Relaxed crystal structures

Co3Ni2 (P4132), relaxed in r2SCAN:
{"group": "P4_132", "cell": {"a": 6.013}, "sites": [["Ni", "8c", 0.0577, 0.0577, 0.0577], ["Co", "12d", 0.125, 0.1992, 0.4492]]}

Co3Ni5 (P-6m2), relaxed in r2SCAN:
{"group": "P-6m2", "cell": {"a": 4.934, "c": 4.015}, "sites": [["Ni", "1a", 0, 0, 0], ["Co", "3j", 0.5003, 0.4997, 0], ["Ni", "1d", "1/3", "2/3", 0.5], ["Ni", "3k", 0.8337, 0.1663, 0.5]]}
